Relaxed surfaces of BeCr2S4 (Fd-3m)

Miller indices refer to the conventional cell with roughly a = 9.7 Å. A slab's termination, or an adsorbate's site, needn't be the most stable one. Unless it was free, the lattice is the bulk crystal's, which may come from another functional.

A (100) slab (8 Be, 16 Cr and 32 S atoms, net moment 0.1 μB), relaxed in r2SCAN with the first 28 atoms held:
56
Lattice="6.8463 0 0 0 6.8463 0 0 0 32.469" pbc="T T F"
Be 5.135 0 11.983
S 3.389 0.007 13.221
Cr 1.697 1.712 13.194
S 0.034 3.43 13.166
S 3.389 3.416 13.166
Cr 1.726 5.135 13.194
S 0.034 6.839 13.221
Be 5.135 3.423 14.405
Cr 0 0.014 15.615
S 1.718 1.677 15.588
S 5.128 1.677 15.643
S 1.705 5.169 15.588
S 5.141 5.169 15.643
Cr 3.423 6.832 15.615
Be 1.712 3.423 16.826
S 3.457 0.007 18.009
Cr 5.149 1.712 18.037
Cr 5.12 5.135 18.037
S 6.812 6.839 18.009
S 3.457 3.416 18.064
S 6.812 3.43 18.064
Be 1.712 0 19.248
S 5.128 1.746 20.431
S 5.141 5.1 20.431
S 1.718 1.746 20.486
Cr 0 3.409 20.458
Cr 3.423 3.437 20.458
S 1.705 5.1 20.486
S 3.438 0.005 8.147
S 6.831 6.842 8.147
S 3.577 3.415 8.322
S 6.692 3.431 8.322
Cr 5.14 1.562 8.48
Cr 5.129 5.284 8.48
Be 1.711 3.423 9.097
Be 1.712 0 9.325
S 1.715 1.801 10.646
S 1.708 5.045 10.646
S 5.123 1.701 10.801
Cr 3.559 3.447 10.809
Cr 6.71 3.399 10.809
S 5.146 5.146 10.801
Be 5.133 0 21.63
S 3.395 0.007 22.814
S 0.027 6.84 22.81
Cr 1.694 1.706 22.91
S 0.044 3.433 22.857
S 3.379 3.414 22.858
Cr 1.729 5.14 22.914
Be 5.137 3.423 24.199
Cr 6.744 0.01 25.068
Cr 3.523 6.836 25.076
S 1.72 1.549 25.254
S 1.706 5.294 25.254
S 5.137 1.677 25.384
S 5.14 5.168 25.383

A (111) slab (8 Be, 16 Cr and 32 S atoms), relaxed in r2SCAN:
56
Lattice="6.8463 0 0 0 11.8613 0 0 0 25.4614" pbc="T T F"
Cr 3.402 3.951 7.486
S 6.84 11.765 8.427
Be 6.844 1.841 8.461
S 1.675 8.898 8.47
S 5.207 8.916 8.506
S 3.4 0.012 8.584
S 1.689 2.969 8.593
S 5.154 2.969 8.559
S 3.436 5.927 8.594
S 6.833 5.926 8.628
Be 3.444 8.04 8.557
Cr 0.034 7.92 9.892
Cr 1.699 10.833 9.86
Cr 5.128 10.867 9.855
Cr 3.441 1.914 9.964
Cr 1.675 4.985 9.982
Cr 5.182 4.97 10.012
S 1.722 0.948 11.291
S 5.118 0.945 11.308
S 3.419 3.948 11.298
S 5.18 6.929 11.338
S 3.423 9.925 11.302
S 6.835 9.885 11.259
S 0.011 3.999 11.364
S 1.673 6.911 11.353
Be 0.001 1.966 12.058
Be 3.426 7.924 12.082
Cr 3.398 11.854 12.689
Cr 6.821 5.951 12.772
Be 3.424 3.977 13.403
Be 0.003 9.88 13.379
S 3.435 1.944 14.097
S 1.757 10.875 14.123
S 5.097 10.893 14.108
S 6.842 1.995 14.163
S 1.694 4.998 14.153
S 5.145 4.995 14.17
S 0 7.88 14.159
S 3.412 7.919 14.202
Cr 1.759 0.972 15.449
Cr 5.098 0.957 15.479
Cr 0.017 4.029 15.497
Cr 1.705 6.937 15.606
Cr 5.123 6.971 15.601
Cr 3.458 9.884 15.569
S 3.41 0.017 16.832
S 0.013 0.016 16.867
S 1.731 2.973 16.902
S 5.112 2.974 16.868
S 6.824 5.931 16.877
Be 0.021 9.764 16.904
Be 3.421 4.102 17
S 3.416 6.04 17.035
S 1.784 8.888 16.956
S 5.098 8.907 16.991
Cr 6.825 1.992 17.975

A (311) slab (16 Be, 32 Cr and 64 S atoms), relaxed in r2SCAN with the first 38 atoms held:
112
Lattice="11.8613 0 0 -3.9582 13.1109 0 0 0 25.9624" pbc="T T F"
S 7.927 2.347 11.477
S 2.004 2.392 11.53
S 1.03 5.667 11.483
S 6.916 5.702 11.478
S 0.025 8.947 11.53
S 5.948 8.902 11.477
S -0.949 12.223 11.483
S 4.937 12.257 11.478
Be -0.989 5.065 11.86
Be -2.968 11.62 11.86
Cr 3.947 1.181 12.231
Cr 9.894 1.201 12.219
Cr 2.965 4.476 12.237
Cr 1.968 7.736 12.231
Cr 7.915 7.756 12.219
Cr 0.986 11.032 12.237
Be 6.919 3.873 12.59
Be 4.94 10.428 12.59
S 5.914 -0.001 12.915
S 3.935 6.555 12.915
S 11.837 0.026 12.979
S 10.876 3.243 12.984
S 4.901 3.263 12.955
S 9.857 6.581 12.979
S 2.921 9.818 12.955
S 8.897 9.798 12.984
Cr 0.99 2.077 13.673
Cr -0.99 8.633 13.673
S 2.964 0.934 14.398
S 8.94 0.899 14.403
S 1.996 4.134 14.397
S 7.935 4.179 14.449
S 0.985 7.489 14.398
S 6.961 7.455 14.403
S 0.017 10.69 14.397
S 5.955 10.735 14.449
Be 6.921 0.297 14.78
Be 4.942 6.852 14.78
S 9.749 3.441 7.115
S 7.77 9.996 7.115
Cr -0.859 4.808 8.18
Cr -2.838 11.363 8.18
S 1.96 0.453 8.427
S -0.019 7.009 8.427
S 1.134 3.833 8.497
S 6.886 3.932 8.55
S -0.845 10.389 8.497
S 4.907 10.487 8.55
S 7.987 0.641 8.587
S 6.008 7.197 8.587
Cr 8.85 2.745 9.252
Cr 1.823 5.9 9.344
Cr 6.871 9.3 9.252
Cr -0.156 12.455 9.344
Cr 7.787 5.943 9.401
Cr 5.808 12.498 9.401
Be 5.225 3.377 9.456
Be 3.246 9.932 9.456
Be 1.016 1.98 9.607
Be -0.963 8.536 9.607
S 4.925 1.421 10.026
S 10.814 1.482 9.982
S 3.898 4.838 10.034
S 2.946 7.976 10.026
S 8.835 8.038 9.982
S 1.919 11.394 10.034
S 9.807 4.785 10.082
S 7.828 11.341 10.082
Cr 6.95 0.323 10.711
Cr 4.971 6.878 10.711
Cr 3.946 2.982 15.119
Cr 1.967 9.538 15.119
Cr 9.873 2.992 15.176
Cr 8.892 6.256 15.152
Cr 7.894 9.547 15.176
Cr 6.913 12.811 15.152
Be 1.077 5.681 15.584
Be -0.902 12.237 15.584
S -0.019 1.776 15.813
S 5.921 1.82 15.846
S 4.948 5.023 15.844
S -1.998 8.331 15.813
S 3.942 8.376 15.846
S 2.969 11.579 15.844
S -0.994 5.062 15.883
S -2.973 11.618 15.883
Cr 6.883 3.867 16.62
Cr 4.904 10.422 16.62
S 2.994 2.657 17.344
S 7.783 5.978 17.294
S 1.015 9.212 17.344
S 5.804 12.534 17.294
S 8.932 2.831 17.426
S 1.994 5.958 17.426
S 6.952 9.387 17.426
S 0.015 12.513 17.426
Be 1.218 1.606 17.465
Be -0.761 8.162 17.465
Cr 4.996 1.483 17.911
Cr 3.97 4.803 17.901
Cr 3.017 8.038 17.911
Cr 1.991 11.358 17.901
Be 8.476 0.896 17.953
Cr 9.831 5.143 17.981
Be 6.497 7.451 17.953
Cr 7.852 11.699 17.981
S 5.798 3.558 18.722
S 3.819 10.114 18.722
S 6.789 0.268 18.823
S 4.81 6.824 18.823
S 0.799 0.408 18.954
S -1.18 6.964 18.954

A (310) slab (16 Be, 32 Cr and 64 S atoms), relaxed in r2SCAN:
112
Lattice="9.6861 0 0 0 15.3087 0 0 0 26.5697" pbc="T T F"
S 4.495 1.99 7.031
S 0.107 2.382 7.059
Cr 2.458 2.542 7.516
S 2.38 4.77 7.831
S 7.266 12.313 7.829
S 2.122 12.251 7.949
S 7.39 4.675 7.962
Cr 0.069 4.475 8.124
Cr 9.401 12.47 8.217
Be 8.854 1.133 8.292
S 4.742 14.471 8.622
S 9.598 6.802 8.668
S 4.923 6.931 8.654
S 0.08 14.652 8.75
Cr 2.459 14.385 8.837
Cr 7.219 6.814 8.945
Cr 4.778 1.438 9.293
Be 3.707 5.363 9.331
Be 6.049 13.014 9.343
S 7.209 1.526 9.436
S 7.26 9.131 9.38
S 2.427 1.421 9.504
S 2.579 9.215 9.461
Cr 4.973 9.022 9.658
Be 1.26 7.737 9.832
Cr 7.231 3.798 10.15
S 4.854 3.747 10.161
S 4.824 11.391 10.202
Cr 2.405 11.494 10.186
S 9.649 3.77 10.292
S 0.001 11.471 10.266
S 2.372 6.2 10.943
Be 8.407 9.896 10.906
Cr 9.601 6.004 11.003
S 2.369 13.733 11.026
S 7.277 13.791 11.03
Cr 9.659 13.761 11.022
Be 1.239 2.227 11.063
S 7.263 6.021 11.068
S 4.857 0.792 11.678
Cr 7.241 0.767 11.737
S 0.094 8.358 11.665
S 9.641 0.708 11.812
Cr 2.55 8.484 11.821
S 4.889 8.457 11.87
Cr 4.835 3.04 12.459
S 7.226 3.033 12.464
S 2.512 10.733 12.485
S 7.271 10.713 12.536
Cr 4.907 10.786 12.509
Be 3.63 14.609 12.526
S 2.448 3.096 12.564
Be 6.071 6.846 12.606
S 0.024 5.349 13.274
S 4.791 5.314 13.275
Cr 2.402 5.377 13.315
S 4.867 13.021 13.296
Cr 7.246 12.993 13.254
S 9.634 13.056 13.295
Be 8.473 3.762 14.044
S 2.428 7.658 14.034
Be 1.228 11.524 13.963
S 7.291 15.275 14.006
S 2.383 0.029 14.106
Cr 9.678 0.022 14.111
Cr 0.063 7.585 14.061
S 7.355 7.638 14.084
S 0.046 9.914 14.7
Cr 7.393 9.887 14.749
Cr 2.398 2.295 14.833
S 4.798 2.354 14.757
S 0.014 2.27 14.892
S 4.937 10.012 14.904
Be 6.082 0.835 15.507
S 2.434 4.579 15.54
Cr 4.816 4.609 15.547
S 7.212 4.638 15.543
S 2.42 12.35 15.502
S 7.215 12.171 15.626
Cr 4.758 12.366 15.566
Be 3.564 8.474 15.664
S 4.844 6.899 16.304
S 4.806 14.601 16.278
Cr 7.248 6.877 16.383
S 9.667 6.98 16.367
S 0.01 14.623 16.409
Cr 2.388 14.572 16.42
Be 6.103 10.633 16.738
Cr 0.13 9.348 16.911
S 2.366 1.536 17.133
S 7.27 1.641 17.065
S 7.422 9.155 17.109
Be 1.206 5.357 17.227
S 2.417 9.239 17.19
Be 8.55 13.008 17.239
Cr 9.621 1.624 17.276
Cr 2.376 11.557 17.624
Cr 7.302 3.986 17.732
S 4.923 3.719 17.82
S 9.585 3.9 17.948
S 0.08 11.44 17.915
S 4.755 11.568 17.902
Be 4.011 1.929 18.278
Cr 4.558 5.9 18.353
Cr 4.912 13.896 18.446
S 6.965 6.12 18.62
S 2.547 13.695 18.607
S 2.423 6.057 18.74
S 7.223 13.6 18.739
Cr 7.301 0.52 19.053
S 4.95 0.68 19.511
S 9.338 1.071 19.539

A (100) slab (16 Be, 32 Cr and 64 S atoms), relaxed in r2SCAN:
112
Lattice="6.8463 0 0 0 13.6925 0 0 0 33.7073" pbc="T T F"
S 6.838 6.881 7.107
S 0.009 10.233 7.107
S 3.439 6.957 7.218
S 3.408 10.157 7.218
Cr 1.693 8.542 7.378
Cr 5.153 8.573 7.378
Be 6.832 5.655 8.66
Be 0.015 11.46 8.66
S 1.74 1.709 9.481
S 5.107 1.713 9.481
S 1.766 5.098 9.584
S 5.051 5.117 9.593
Cr 3.391 6.863 9.573
Cr 3.455 10.252 9.573
S 1.796 11.998 9.593
S 5.081 12.016 9.584
Cr 3.422 0.139 9.729
Cr 3.425 3.283 9.729
S 5.106 8.54 9.661
S 1.74 8.574 9.661
Be 0 1.711 10.733
Be 0 8.558 10.862
S 3.411 3.445 12.013
S 0.005 3.459 12.027
Cr 1.714 5.146 12.004
Cr 5.126 5.12 11.997
S 3.425 6.81 11.991
S 6.837 6.794 12.046
S 0.01 10.322 12.046
S 3.422 10.306 11.991
Cr 1.721 11.996 11.997
Cr 5.132 11.97 12.005
S 3.435 13.67 12.013
S 6.842 13.656 12.027
Be 3.423 8.558 13.219
Be 3.423 1.712 13.265
Cr 6.832 3.426 14.424
S 1.681 5.121 14.4
S 5.163 5.134 14.396
Cr 0.015 6.837 14.434
Cr 6.831 10.279 14.434
S 1.683 11.981 14.396
S 5.165 11.994 14.4
Cr 0.014 13.689 14.424
S 1.674 1.718 14.467
S 5.172 1.705 14.468
S 1.671 8.566 14.456
S 5.175 8.55 14.456
Be 3.425 5.135 15.643
Be 3.421 11.981 15.643
S 6.839 0.033 16.826
S 0.007 3.39 16.825
S 6.839 6.879 16.825
Cr 1.712 8.544 16.847
Cr 5.134 8.572 16.847
S 0.007 10.237 16.825
S 3.43 0.032 16.882
Cr 1.712 1.698 16.86
Cr 5.135 1.726 16.861
S 3.416 3.391 16.882
S 3.43 6.88 16.882
S 3.416 10.236 16.882
Be 0.002 5.135 18.064
Be 6.845 11.981 18.065
S 1.749 8.565 19.24
S 5.097 8.551 19.24
S 1.752 1.719 19.251
S 5.094 1.704 19.251
Cr 3.438 3.432 19.274
S 1.74 5.135 19.312
S 5.104 5.148 19.307
Cr 3.409 6.843 19.284
Cr 3.437 10.272 19.284
S 1.742 11.968 19.307
S 5.106 11.981 19.312
Cr 3.408 13.683 19.274
Be 0 8.558 20.443
Be 0 1.711 20.488
S 0.002 3.459 21.716
S 3.413 3.475 21.662
Cr 1.702 5.149 21.711
Cr 5.137 5.123 21.703
S 3.428 6.81 21.681
S 6.834 6.824 21.694
S 0.012 10.291 21.694
S 3.419 10.305 21.681
Cr 1.709 11.992 21.703
Cr 5.144 11.966 21.711
S 3.433 13.64 21.662
S 6.845 13.656 21.716
Be 3.423 1.711 22.845
Be 3.423 8.557 22.975
S 1.683 1.728 24.046
S 5.163 1.694 24.046
Cr 0.001 6.985 23.978
Cr 6.845 10.129 23.978
Cr 0.032 0.017 24.134
Cr 6.814 3.406 24.134
S 1.627 5.152 24.114
S 5.188 5.17 24.123
S 1.658 11.945 24.123
S 5.219 11.963 24.114
S 1.684 8.555 24.227
S 5.162 8.56 24.226
Be 3.408 4.614 25.047
Be 3.438 12.501 25.048
Cr 1.73 1.695 26.329
Cr 5.116 1.727 26.329
S 6.831 0.111 26.49
S 0.015 3.311 26.49
S 3.432 0.035 26.6
S 3.414 3.387 26.6
